Relaxed structures: F-43m ZnTe(111)B on R-3 Zn2SiO4(21-31)

8 cells of ZnTe(111)B on 1 of Zn2SiO4(21-31), with [10-1] along [1-10-1]; the film is strained by +1.9% and −2.9% in the plane and +0.4% along its normal. The learned potential PET-MAD placed the film on the substrate, for up to three pairs of terminations. DFT then relaxed up to 6 Å on each side of the interface, with the rest of the substrate held and the rest of the film rigid, and the same atoms of each slab alone.

The interface (120 O, 30 Si, 56 Te and 116 Zn atoms), relaxed in r2SCAN+rVV10:
322
Lattice="8.6096 0 0 0.6978 14.738 0 0 0 57.6" pbc="T T F"
O 7.817 0.298 7.248
O 7.141 8.375 7.166
O 1.213 3.754 7.448
Zn 0.173 2.161 7.501
O 4.536 7.956 7.533
O 1.685 13.054 7.572
Zn 6.033 0.001 7.677
Zn 7.267 10.04 7.735
O 5.34 13.546 7.712
Zn 2.918 7.164 7.863
O 7.08 3.221 7.981
O 1.406 8.215 7.997
Zn 7.737 5.022 8.179
Si 5.985 7.808 8.152
Si 0.967 14.278 8.292
Zn 2.54 11.674 8.373
O 6.977 11.639 8.5
O 3.179 5.382 8.589
O 6.326 6.253 8.568
O 1.166 0.851 8.658
Si 1.848 4.433 8.778
Si 5.53 12.406 8.808
O 4.32 11.287 8.853
O 5.834 1.226 9.193
O 1.19 10.537 9.243
O 0.617 5.411 9.269
Si 6.517 2.674 9.418
Si 1.399 8.905 9.433
O 6.031 8.813 9.526
Zn 4.874 5.455 9.608
O 8.85 13.689 9.686
Zn 8.43 11.81 9.845
O 2.215 3.345 9.939
O 5.386 3.646 10.073
Zn 4.411 9.733 10.097
O 2.852 8.619 10.168
Zn 0.981 1.905 10.264
O 5.676 13.022 10.321
O 7.785 2.653 10.456
O 8.885 8.294 10.451
Zn 5.361 0.136 10.709
Zn 8.832 6.402 10.86
Zn 3.809 2.963 10.969
Zn 7.222 9.054 11.065
O 4.868 6.451 11.315
O 3.837 1.081 11.445
O 7.708 10.918 11.41
Zn 3.158 7.333 11.581
Zn 9.055 14.152 11.608
O 1.235 0.616 11.667
O 7.311 5.6 11.761
O 1.815 5.985 11.896
O 4.378 10.481 11.978
Zn 5.048 12.319 12.016
O 6.723 0.327 12.063
Zn 7.657 3.726 12.08
Si 2.686 0.438 12.38
Si 6.092 6.483 12.401
O 3.446 3.97 12.585
O 6.654 7.997 12.607
O 3.657 13.584 12.655
O 9.205 12.607 12.842
Si 2.067 4.767 12.936
Si 7.938 11.569 12.895
O 0.8 3.728 12.989
O 6.348 2.752 13.176
O 3.352 8.339 13.224
O 6.559 12.365 13.246
Si 3.913 9.853 13.429
Si 6.622 1.16 13.451
Zn 2.351 12.616 13.746
O 2.548 1.247 13.789
Zn 4.952 3.995 13.813
O 5.649 5.825 13.835
O 8.212 10.373 13.965
O 2.724 10.751 14.107
O 8.049 0.97 14.231
Zn 0.921 2.216 14.226
Zn 6.873 8.998 14.267
O 5.447 0.521 14.379
O 2.291 5.443 14.41
O 5.16 9.877 14.481
Zn 2.771 7.289 14.753
Zn 6.183 13.375 14.856
Zn 1.185 10.063 15.064
Zn 3.899 1.411 15.167
O 2.209 13.561 15.439
O 4.38 3.257 15.51
O 1.223 8.179 15.54
Zn 5.749 6.484 15.694
O 7.231 7.731 15.689
Zn 9.105 14.44 15.653
O 4.644 12.688 15.813
O 7.766 13.065 15.955
O 1.022 2.876 16.085
Zn 1.718 4.705 16.106
O 4.122 7.454 16.131
Zn 5.017 10.822 16.174
Si 8.658 7.54 16.469
Si 3.455 13.586 16.49
O 3.319 0.361 16.696
O 0.322 5.948 16.744
O 0.809 11.073 16.674
O 5.87 4.972 16.931
Si 4.603 3.934 16.984
Si 8.039 11.869 17.025
O 6.773 10.831 17.078
O 8.626 0.704 17.313
O 3.224 4.73 17.335
O 3.711 9.855 17.265
Si 0.578 2.217 17.519
Si 3.984 8.263 17.54
Zn 7.626 4.981 17.835
O 8.52 8.349 17.878
Zn 2.315 11.098 17.903
O 3.011 12.927 17.924
O 4.877 2.738 18.054
O 7.998 3.115 18.196
O 5.411 8.072 18.32
Zn 6.893 9.319 18.315
Zn 3.538 1.363 18.356
O 2.81 7.624 18.469
O 8.263 12.546 18.499
O 1.824 2.242 18.57
Zn 8.743 14.392 18.842
Zn 2.848 5.74 18.945
Zn 6.459 2.428 19.153
Zn 1.262 8.514 19.256
O 7.483 5.926 19.528
O 6.497 0.544 19.63
O 1.742 10.36 19.599
Zn 5.77 6.805 19.742
O 3.896 0.096 19.778
Zn 3.112 13.587 19.783
O 1.309 5.053 19.902
O 4.431 5.43 20.044
O 6.994 9.979 20.174
Zn 7.691 11.808 20.196
O 1.485 14.556 20.22
Zn 1.682 3.187 20.263
Si 8.729 5.95 20.58
Si 6.021 14.643 20.558
O 6.083 3.438 20.763
O 0.681 7.464 20.785
O 6.295 13.051 20.833
O 3.233 12.075 21.02
Si 4.704 4.234 21.114
Si 1.966 11.036 21.073
O 3.438 3.196 21.167
O 0.376 2.219 21.355
O 5.989 7.807 21.402
O 0.587 11.833 21.424
Si 0.655 0.624 21.63
Si 6.554 9.32 21.61
Zn 4.991 12.069 21.904
O 5.2 0.731 21.958
Zn 7.577 3.442 21.987
O 8.281 5.265 22.001
O 2.264 9.837 22.136
O 5.361 10.217 22.273
O 2.087 0.468 22.401
Zn 3.58 1.694 22.414
Zn 0.916 8.484 22.438
O 4.947 4.899 22.598
O 8.805 14.709 22.57
O 7.804 9.34 22.657
Zn 5.351 6.772 22.888
Zn 8.812 12.806 23.066
Zn 6.536 0.819 23.346
Zn 3.84 9.584 23.293
O 4.884 13.11 23.526
O 6.903 2.714 23.689
O 3.837 7.672 23.685
Zn 8.323 5.979 23.844
O 1.278 7.09 23.758
Zn 3.101 13.86 23.766
O 7.261 12.123 24.03
O 1.855 12.418 24.007
O 6.721 6.929 24.237
O 3.691 2.433 24.257
Zn 4.636 4.174 24.365
Zn 7.682 10.275 24.369
Si 2.672 6.995 24.577
Si 6.066 13.056 24.649
O 8.61 4.316 24.946
O 3.092 5.422 24.896
O 3.487 10.482 24.945
O 6.757 14.516 24.889
Si 7.335 3.292 25.146
O 0.836 10.286 25.216
Si 2.103 11.341 25.227
Zn 1.845 4.085 25.276
O 6.232 9.365 25.339
O 2.709 0.121 25.408
Si 6.63 7.804 25.625
Si 3.368 1.586 25.663
O 6.099 4.223 25.685
O 2.47 7.769 26.003
O 5.436 12.514 26.058
O 7.678 2.063 26.162
Zn 4.963 10.599 26.222
O 2.167 2.544 26.304
O 8.047 7.652 26.349
O 5.464 7.046 26.514
Zn 6.271 0.622 26.65
O 4.61 1.501 26.635
Zn 0.882 8.849 26.55
O 2.347 12.094 26.615
Zn 3.708 13.419 26.743
Zn 6.306 5.392 27.204
Zn 0.59 2.173 27.293
Zn 3.773 7.311 27.281
Te 1.01 10.148 28.942
Te 5.237 10.157 28.898
Te 7.687 14.004 28.884
Te 5.135 2.979 29.128
Te 3.481 13.958 29.269
Te 7.329 6.381 29.365
Te 3.004 6.51 29.508
Te 0.709 2.872 29.655
Zn 7.449 11.415 29.793
Zn 3.174 11.415 29.977
Zn 0.515 0.262 30.11
Zn 4.97 0.505 30.08
Zn 0.837 7.873 30.138
Zn 3.065 3.948 30.225
Zn 5.25 7.782 30.154
Zn 7.05 4.029 30.43
Te 7.483 11.432 32.56
Te 4.84 0.389 32.727
Te 3.18 11.406 32.666
Te 0.509 0.344 32.752
Te 2.856 4.06 32.821
Te 0.848 7.737 32.758
Te 5.185 7.759 32.773
Te 7.156 4.053 32.96
Zn 2.679 1.588 33.641
Zn 6.983 1.588 33.641
Zn 0.701 5.273 33.641
Zn 5.005 5.273 33.641
Zn 3.028 8.957 33.641
Zn 7.332 8.957 33.641
Zn 1.05 12.642 33.641
Zn 5.354 12.642 33.641
Te 2.719 1.596 36.275
Te 7.024 1.596 36.275
Te 0.741 5.28 36.275
Te 5.046 5.28 36.275
Te 3.068 8.965 36.275
Te 7.372 8.965 36.275
Te 1.09 12.649 36.275
Te 5.394 12.649 36.275
Zn 0.584 2.817 37.167
Zn 4.889 2.817 37.167
Zn 2.911 6.501 37.167
Zn 7.216 6.501 37.167
Zn 0.933 10.185 37.167
Zn 5.238 10.185 37.167
Zn 3.26 13.87 37.167
Zn 7.565 13.87 37.167
Te 0.624 2.824 39.8
Te 4.929 2.824 39.8
Te 2.951 6.508 39.8
Te 7.256 6.508 39.8
Te 0.973 10.193 39.8
Te 5.278 10.193 39.8
Te 3.3 13.877 39.8
Te 7.605 13.877 39.8
Zn 0.468 0.36 40.693
Zn 4.773 0.36 40.693
Zn 2.795 4.045 40.693
Zn 7.1 4.045 40.693
Zn 0.817 7.729 40.693
Zn 5.122 7.729 40.693
Zn 3.144 11.414 40.693
Zn 7.449 11.414 40.693
Te 0.508 0.368 43.326
Te 4.813 0.368 43.326
Te 2.835 4.052 43.326
Te 7.14 4.052 43.326
Te 0.857 7.737 43.326
Te 5.162 7.737 43.326
Te 3.184 11.421 43.326
Te 7.489 11.421 43.326
Zn 2.679 1.588 44.219
Zn 6.983 1.588 44.219
Zn 0.701 5.273 44.219
Zn 5.005 5.273 44.219
Zn 3.028 8.957 44.219
Zn 7.332 8.957 44.219
Zn 1.05 12.642 44.219
Zn 5.354 12.642 44.219
Te 6.943 1.594 46.84
Te 0.654 5.268 46.837
Te 4.974 5.268 46.841
Te 2.987 8.963 46.84
Te 1.018 12.637 46.841
Te 5.308 12.637 46.837
Te 2.64 1.586 46.869
Te 7.294 8.955 46.869
Zn 2.825 6.489 47.69
Zn 7.478 13.858 47.69
Zn 0.491 2.81 47.776
Zn 4.814 2.813 47.781
Zn 7.131 6.481 47.783
Zn 0.858 10.182 47.781
Zn 5.145 10.179 47.776
Zn 3.175 13.85 47.783
Zn 0.446 0.423 50.449
Zn 4.443 0.438 50.447
Te 0.237 2.949 50.416
Te 4.966 2.911 50.432
Zn 2.614 3.837 50.449
Te 7.102 6.243 50.429
Te 2.779 6.486 50.362
Zn 0.487 7.807 50.447
Zn 5.1 7.792 50.449
Te 1.011 10.28 50.432
Te 4.891 10.318 50.416
Zn 7.268 11.206 50.449
Te 3.146 13.612 50.429
Te 7.432 13.855 50.362

The strained slab of F-43m ZnTe(111)B alone (56 Te and 56 Zn atoms), relaxed in r2SCAN+rVV10:
112
Lattice="8.6096 0 0 0.6978 14.738 0 0 0 34.56" pbc="T T F"
Te 0.723 2.829 6.5
Te 5.376 10.197 6.5
Te 2.959 6.565 6.648
Te 7.615 13.933 6.649
Te 5.032 2.765 6.659
Te 7.391 6.532 6.678
Te 1.075 10.136 6.658
Te 3.433 13.899 6.679
Zn 5.137 5.295 7.225
Zn 1.179 12.664 7.247
Zn 0.581 0.56 7.687
Zn 2.744 3.967 7.652
Zn 7.377 3.952 7.701
Zn 5.233 7.926 7.687
Zn 3.421 11.32 7.7
Zn 7.396 11.336 7.651
Zn 4.85 0.365 7.882
Zn 0.895 7.742 7.883
Te 0.515 0.373 10.337
Te 2.837 4.047 10.321
Te 7.155 4.045 10.343
Te 5.169 7.742 10.337
Te 3.199 11.414 10.342
Te 7.49 11.416 10.32
Te 4.822 0.367 10.444
Te 0.866 7.736 10.444
Zn 2.676 1.584 11.251
Zn 6.981 1.584 11.251
Zn 0.698 5.268 11.251
Zn 5.003 5.268 11.251
Zn 3.025 8.953 11.251
Zn 7.33 8.953 11.251
Zn 1.047 12.637 11.251
Zn 5.352 12.637 11.251
Te 2.716 1.591 13.884
Te 7.021 1.591 13.884
Te 0.738 5.276 13.884
Te 5.043 5.276 13.884
Te 3.065 8.96 13.884
Te 7.37 8.96 13.884
Te 1.087 12.645 13.884
Te 5.392 12.645 13.884
Zn 0.582 2.812 14.777
Zn 4.887 2.812 14.777
Zn 2.909 6.497 14.777
Zn 7.214 6.497 14.777
Zn 0.931 10.181 14.777
Zn 5.236 10.181 14.777
Zn 3.258 13.865 14.777
Zn 7.563 13.865 14.777
Te 0.622 2.82 17.41
Te 4.927 2.82 17.41
Te 2.949 6.504 17.41
Te 7.254 6.504 17.41
Te 0.971 10.188 17.41
Te 5.276 10.188 17.41
Te 3.298 13.873 17.41
Te 7.603 13.873 17.41
Zn 0.466 0.356 18.302
Zn 4.771 0.356 18.302
Zn 2.793 4.04 18.302
Zn 7.097 4.04 18.302
Zn 0.815 7.725 18.302
Zn 5.119 7.725 18.302
Zn 3.142 11.409 18.302
Zn 7.446 11.409 18.302
Te 0.506 0.363 20.936
Te 4.811 0.363 20.936
Te 2.833 4.048 20.936
Te 7.137 4.048 20.936
Te 0.855 7.732 20.936
Te 5.159 7.732 20.936
Te 3.182 11.417 20.936
Te 7.486 11.417 20.936
Zn 2.676 1.584 21.828
Zn 6.981 1.584 21.828
Zn 0.698 5.268 21.828
Zn 5.003 5.268 21.828
Zn 3.025 8.953 21.828
Zn 7.33 8.953 21.828
Zn 1.047 12.637 21.828
Zn 5.352 12.637 21.828
Te 6.941 1.589 24.449
Te 0.652 5.263 24.447
Te 2.985 8.959 24.449
Te 5.306 12.632 24.447
Te 2.638 1.582 24.478
Te 4.972 5.263 24.45
Te 7.291 8.951 24.478
Te 1.016 12.632 24.45
Zn 2.822 6.485 25.299
Zn 7.476 13.854 25.299
Zn 0.489 2.806 25.385
Zn 4.812 2.808 25.39
Zn 7.129 6.477 25.392
Zn 0.856 10.178 25.39
Zn 5.143 10.175 25.385
Zn 3.173 13.846 25.392
Te 0.235 2.945 28.026
Te 4.964 2.906 28.042
Te 7.1 6.239 28.039
Te 2.776 6.482 27.972
Te 1.008 10.275 28.042
Te 4.888 10.314 28.026
Te 3.144 13.607 28.039
Te 7.43 13.851 27.972
Zn 0.444 0.418 28.058
Zn 4.44 0.433 28.056
Zn 2.612 3.832 28.058
Zn 0.484 7.802 28.056
Zn 5.097 7.787 28.058
Zn 7.266 11.201 28.058

The interface (120 O, 30 Si, 56 Te and 116 Zn atoms), relaxed in r2SCAN+rVV10:
322
Lattice="8.6096 0 0 0.6978 14.738 0 0 0 60.48" pbc="T T F"
O 7.141 8.375 6.814
O 7.817 0.298 6.896
Zn 0.173 2.161 7.149
O 1.213 3.754 7.096
O 4.536 7.956 7.181
O 1.685 13.054 7.22
Zn 6.033 0.001 7.325
Zn 7.267 10.04 7.383
O 5.34 13.546 7.36
Zn 2.918 7.164 7.511
O 7.08 3.221 7.629
O 1.406 8.215 7.645
Zn 7.737 5.022 7.827
Si 5.985 7.808 7.8
Si 0.967 14.278 7.94
Zn 2.54 11.674 8.021
O 6.977 11.639 8.148
O 3.179 5.382 8.237
O 6.326 6.253 8.216
O 1.166 0.851 8.306
Si 1.848 4.433 8.426
O 4.32 11.287 8.501
Si 5.53 12.406 8.456
O 5.834 1.226 8.841
O 0.617 5.411 8.917
O 1.19 10.537 8.891
Si 6.517 2.674 9.066
Si 1.399 8.905 9.081
O 6.031 8.813 9.174
Zn 4.874 5.455 9.256
O 8.85 13.689 9.334
Zn 8.43 11.81 9.493
O 2.215 3.345 9.587
O 5.386 3.646 9.721
Zn 4.411 9.733 9.745
O 2.852 8.619 9.816
Zn 0.981 1.905 9.912
O 5.676 13.022 9.969
O 7.785 2.653 10.104
O 8.885 8.294 10.099
Zn 5.361 0.136 10.357
Zn 8.832 6.402 10.508
Zn 3.809 2.963 10.617
Zn 7.222 9.054 10.713
O 4.868 6.451 10.963
O 3.837 1.081 11.093
O 7.708 10.918 11.058
Zn 3.158 7.333 11.229
O 1.235 0.616 11.315
Zn 9.055 14.152 11.256
O 7.311 5.6 11.409
O 1.815 5.985 11.544
O 4.378 10.481 11.626
O 6.723 0.327 11.711
Zn 7.657 3.726 11.728
Zn 5.048 12.319 11.664
Si 2.686 0.438 12.028
Si 6.092 6.483 12.049
O 3.446 3.97 12.233
O 6.654 7.997 12.255
O 3.657 13.584 12.303
Si 7.938 11.569 12.543
O 9.205 12.607 12.49
O 0.8 3.728 12.637
Si 2.067 4.767 12.584
O 6.348 2.752 12.824
O 3.352 8.339 12.872
O 6.559 12.365 12.894
Si 6.622 1.16 13.099
Si 3.913 9.853 13.077
O 2.548 1.247 13.437
Zn 2.351 12.616 13.394
Zn 4.952 3.995 13.461
O 5.649 5.825 13.483
O 8.212 10.373 13.613
O 2.724 10.751 13.755
O 8.049 0.97 13.879
Zn 0.921 2.216 13.874
Zn 6.873 8.998 13.915
O 5.447 0.521 14.027
O 2.291 5.443 14.058
O 5.16 9.877 14.129
Zn 2.771 7.289 14.401
Zn 6.183 13.375 14.504
Zn 1.185 10.063 14.712
Zn 3.899 1.411 14.815
O 2.209 13.561 15.087
O 4.38 3.257 15.158
O 1.223 8.179 15.188
Zn 5.749 6.484 15.342
O 7.231 7.731 15.337
Zn 9.105 14.44 15.301
O 4.644 12.688 15.461
O 7.766 13.065 15.603
O 1.022 2.876 15.733
Zn 1.718 4.705 15.754
O 4.122 7.454 15.779
Zn 5.017 10.822 15.822
Si 8.658 7.54 16.117
Si 3.455 13.586 16.138
O 3.319 0.361 16.344
O 0.809 11.073 16.322
O 0.322 5.948 16.392
Si 4.603 3.934 16.632
O 5.87 4.972 16.579
O 6.773 10.831 16.726
Si 8.039 11.869 16.673
O 3.711 9.855 16.913
O 8.626 0.704 16.961
O 3.224 4.73 16.983
Si 0.578 2.217 17.167
Si 3.984 8.263 17.188
Zn 7.626 4.981 17.483
O 8.52 8.349 17.526
Zn 2.315 11.098 17.551
O 3.011 12.927 17.572
O 4.877 2.738 17.702
O 7.998 3.115 17.844
Zn 3.538 1.363 18.004
O 5.411 8.072 17.968
Zn 6.893 9.319 17.963
O 2.81 7.624 18.117
O 8.263 12.546 18.147
O 1.824 2.242 18.218
Zn 8.743 14.392 18.49
Zn 2.848 5.74 18.593
Zn 6.459 2.428 18.801
Zn 1.262 8.514 18.904
O 7.483 5.926 19.176
O 1.742 10.36 19.247
O 6.497 0.544 19.278
O 3.896 0.096 19.426
Zn 5.77 6.805 19.39
Zn 3.112 13.587 19.431
O 1.309 5.053 19.55
O 4.431 5.43 19.692
O 6.994 9.979 19.822
Zn 7.691 11.808 19.844
Zn 1.682 3.187 19.911
O 1.485 14.556 19.868
Si 8.729 5.95 20.228
Si 6.021 14.643 20.206
O 6.083 3.438 20.411
O 0.681 7.464 20.433
O 6.295 13.051 20.481
Si 1.966 11.036 20.721
O 3.233 12.075 20.668
O 3.438 3.196 20.815
Si 4.704 4.234 20.762
O 0.376 2.219 21.003
O 5.989 7.807 21.051
O 0.587 11.833 21.072
Si 0.651 0.634 21.265
Si 6.558 9.314 21.263
Zn 4.991 12.044 21.536
O 5.205 0.717 21.606
Zn 7.587 3.484 21.642
O 8.277 5.306 21.665
O 2.257 9.858 21.811
O 5.362 10.203 21.949
O 2.096 0.479 22.013
Zn 3.598 1.688 22.051
Zn 0.932 8.461 22.088
O 4.933 4.9 22.238
O 8.812 14.719 22.216
O 7.812 9.334 22.311
Zn 5.436 6.752 22.586
Zn 8.798 12.827 22.678
Zn 6.565 0.914 22.958
Zn 3.837 9.5 22.957
O 3.799 7.572 23.184
O 4.856 13.097 23.177
O 6.931 2.767 23.314
Zn 3.086 13.909 23.357
Zn 8.298 6.021 23.535
O 1.241 7.16 23.498
O 7.27 12.086 23.627
O 1.83 12.48 23.686
O 3.809 2.233 23.941
Zn 4.362 4.111 23.896
O 6.697 6.961 24.025
Zn 7.655 10.229 24.037
Si 2.711 6.969 24.24
Si 6.101 13.041 24.227
O 6.77 14.506 24.447
O 2.941 5.353 24.557
O 3.502 10.568 24.569
O 8.443 4.437 24.687
Si 7.183 3.375 24.822
Si 2.088 11.346 24.822
O 0.836 10.314 24.913
O 2.54 0.162 25.068
O 6.287 9.362 25.108
O 5.82 4.217 25.194
Zn 1.577 4.138 25.297
Si 3.264 1.609 25.37
Si 6.62 7.768 25.474
O 2.703 7.84 25.576
O 5.51 12.496 25.664
Zn 1.002 8.537 25.794
O 7.487 2.209 25.861
Zn 4.963 10.493 25.889
Zn 3.853 13.386 26.024
Zn 6.413 0.697 26.081
O 2.357 2.696 26.111
O 8.062 7.65 26.165
O 2.335 12.187 26.241
O 4.459 1.167 26.425
O 5.461 7.197 26.431
Zn 5.21 5.399 26.558
Zn 2.071 11.438 28.009
Zn 4.837 1.792 28.185
Te 8.285 10.675 28.297
Te 8.701 3.811 28.509
Te 4.575 10.952 28.509
Te 2.159 7.406 28.612
Te 7.352 14.687 28.604
Te 4.365 4.216 28.703
Zn 6.78 12.295 29.668
Zn 8.182 1.659 29.82
Zn 1.967 5.088 29.779
Zn 3.91 8.798 29.793
Zn 6.663 4.564 29.86
Zn 0.485 8.848 29.878
Te 4.097 1.288 31.982
Te 2.463 12.379 31.989
Te 8.435 1.306 32.343
Te 2.162 4.955 32.341
Te 4.462 8.685 32.297
Te 6.72 12.415 32.256
Te 6.48 4.978 32.373
Te 8.763 8.701 32.394
Zn 2.102 2.436 33.144
Zn 6.149 2.408 33.136
Zn 4.299 6.215 33.148
Zn 6.61 9.974 33.142
Zn 2.346 10.072 33.147
Zn 9.023 13.485 33.105
Zn 4.49 13.657 33.092
Zn 8.662 6.201 33.175
Te 1.939 2.533 35.774
Te 6.244 2.533 35.774
Te 4.266 6.218 35.774
Te 8.571 6.218 35.774
Te 2.288 9.902 35.774
Te 6.593 9.902 35.774
Te 4.615 13.587 35.774
Te 8.92 13.587 35.774
Zn 1.783 0.07 36.666
Zn 6.088 0.07 36.666
Zn 4.11 3.754 36.666
Zn 8.415 3.754 36.666
Zn 2.132 7.439 36.666
Zn 6.437 7.439 36.666
Zn 4.459 11.123 36.666
Zn 8.764 11.123 36.666
Te 1.823 0.077 39.299
Te 6.128 0.077 39.299
Te 4.15 3.762 39.299
Te 8.455 3.762 39.299
Te 2.172 7.446 39.299
Te 6.477 7.446 39.299
Te 4.499 11.131 39.299
Te 8.804 11.131 39.299
Zn 3.994 1.298 40.192
Zn 8.298 1.298 40.192
Zn 2.016 4.982 40.192
Zn 6.32 4.982 40.192
Zn 4.342 8.667 40.192
Zn 8.647 8.667 40.192
Zn 2.365 12.351 40.192
Zn 6.669 12.351 40.192
Te 4.034 1.305 42.825
Te 8.338 1.305 42.825
Te 2.056 4.99 42.825
Te 6.36 4.99 42.825
Te 4.383 8.674 42.825
Te 8.687 8.674 42.825
Te 2.405 12.359 42.825
Te 6.709 12.359 42.825
Zn 1.899 2.526 43.717
Zn 6.204 2.526 43.717
Zn 4.226 6.21 43.717
Zn 8.531 6.21 43.717
Zn 2.248 9.895 43.717
Zn 6.553 9.895 43.717
Zn 4.575 13.579 43.717
Zn 8.88 13.579 43.717
Te 1.939 2.533 46.351
Te 6.244 2.533 46.351
Te 4.266 6.218 46.351
Te 8.571 6.218 46.351
Te 2.288 9.902 46.351
Te 6.593 9.902 46.351
Te 4.615 13.587 46.351
Te 8.92 13.587 46.351
Zn 1.768 0.074 47.231
Zn 6.088 0.072 47.191
Zn 8.409 3.747 47.188
Zn 4.107 3.753 47.2
Zn 2.132 7.441 47.191
Zn 6.422 7.443 47.231
Zn 4.453 11.115 47.188
Zn 8.761 11.122 47.2
Te 6.195 0.135 49.851
Te 8.404 3.6 49.852
Te 4.08 3.733 49.929
Te 2.239 7.504 49.851
Te 4.448 10.969 49.852
Te 8.734 11.102 49.929
Te 1.605 0.147 49.957
Te 6.258 7.516 49.957
Zn 1.863 5.028 50.106
Zn 6.517 12.397 50.106
Zn 3.922 1.166 50.186
Zn 6.329 4.99 50.201
Zn 8.576 8.535 50.186
Zn 2.373 12.359 50.201
Zn 8.206 1.325 51.373
Zn 4.25 8.694 51.373
Te 7.581 1.631 53.675
Te 3.625 9 53.675

The strained slab of F-43m ZnTe(111)B alone (56 Te and 56 Zn atoms), relaxed in r2SCAN+rVV10:
112
Lattice="8.6096 0 0 0.6978 14.738 0 0 0 38.4" pbc="T T F"
Te 6.274 0.011 6.633
Te 4.223 3.808 6.622
Te 2.319 7.38 6.633
Te 8.877 11.177 6.622
Te 8.642 3.784 6.653
Te 4.686 11.153 6.653
Zn 2.15 4.984 7.749
Zn 6.803 12.353 7.749
Zn 4.669 1.6 7.818
Zn 7.959 1.575 7.788
Zn 6.427 4.414 7.791
Zn 4.004 8.944 7.788
Zn 0.714 8.969 7.818
Zn 2.47 11.783 7.791
Te 6.433 5.002 10.349
Te 2.477 12.371 10.349
Te 4.097 1.294 10.352
Te 8.429 1.287 10.355
Te 2.131 4.983 10.372
Te 4.473 8.656 10.355
Te 8.751 8.663 10.352
Te 6.785 12.352 10.372
Zn 1.968 2.54 11.243
Zn 4.274 6.189 11.245
Zn 8.618 6.19 11.242
Zn 6.622 9.909 11.243
Zn 4.662 13.559 11.242
Zn 8.927 13.558 11.245
Zn 6.278 2.52 11.251
Zn 2.323 9.889 11.251
Te 1.939 2.515 13.88
Te 6.244 2.515 13.88
Te 4.266 6.199 13.88
Te 8.571 6.199 13.88
Te 2.288 9.884 13.88
Te 6.593 9.884 13.88
Te 4.615 13.568 13.88
Te 8.919 13.568 13.88
Zn 1.783 0.051 14.772
Zn 6.087 0.051 14.772
Zn 4.109 3.736 14.772
Zn 8.414 3.736 14.772
Zn 2.131 7.42 14.772
Zn 6.436 7.42 14.772
Zn 4.458 11.104 14.772
Zn 8.763 11.104 14.772
Te 1.823 0.059 17.406
Te 6.127 0.059 17.406
Te 4.149 3.743 17.406
Te 8.454 3.743 17.406
Te 2.171 7.428 17.406
Te 6.476 7.428 17.406
Te 4.498 11.112 17.406
Te 8.803 11.112 17.406
Zn 3.993 1.279 18.298
Zn 8.298 1.279 18.298
Zn 2.015 4.964 18.298
Zn 6.32 4.964 18.298
Zn 4.342 8.648 18.298
Zn 8.647 8.648 18.298
Zn 2.364 12.333 18.298
Zn 6.669 12.333 18.298
Te 4.033 1.287 20.931
Te 8.338 1.287 20.931
Te 2.055 4.971 20.931
Te 6.36 4.971 20.931
Te 4.382 8.656 20.931
Te 8.687 8.656 20.931
Te 2.404 12.34 20.931
Te 6.709 12.34 20.931
Zn 1.899 2.507 21.824
Zn 6.204 2.507 21.824
Zn 4.226 6.192 21.824
Zn 8.53 6.192 21.824
Zn 2.248 9.876 21.824
Zn 6.553 9.876 21.824
Zn 4.575 13.561 21.824
Zn 8.879 13.561 21.824
Te 1.939 2.515 24.457
Te 6.244 2.515 24.457
Te 4.266 6.199 24.457
Te 8.571 6.199 24.457
Te 2.288 9.884 24.457
Te 6.593 9.884 24.457
Te 4.615 13.568 24.457
Te 8.919 13.568 24.457
Zn 1.768 0.056 25.337
Zn 6.088 0.053 25.297
Zn 4.107 3.734 25.306
Zn 8.409 3.728 25.294
Zn 2.132 7.422 25.297
Zn 6.421 7.425 25.337
Zn 4.453 11.097 25.294
Zn 8.76 11.103 25.306
Te 6.194 0.116 27.957
Te 8.403 3.582 27.959
Te 4.08 3.714 28.036
Te 2.238 7.485 27.957
Te 4.447 10.951 27.959
Te 8.733 11.083 28.036
Te 1.604 0.129 28.063
Te 6.258 7.498 28.063
Zn 1.863 5.01 28.212
Zn 6.516 12.379 28.212
Zn 3.922 1.148 28.293
Zn 6.328 4.971 28.307
Zn 8.575 8.517 28.293
Zn 2.372 12.34 28.307
Zn 8.205 1.307 29.48
Zn 4.249 8.676 29.48
Te 7.581 1.612 31.782
Te 3.625 8.981 31.782
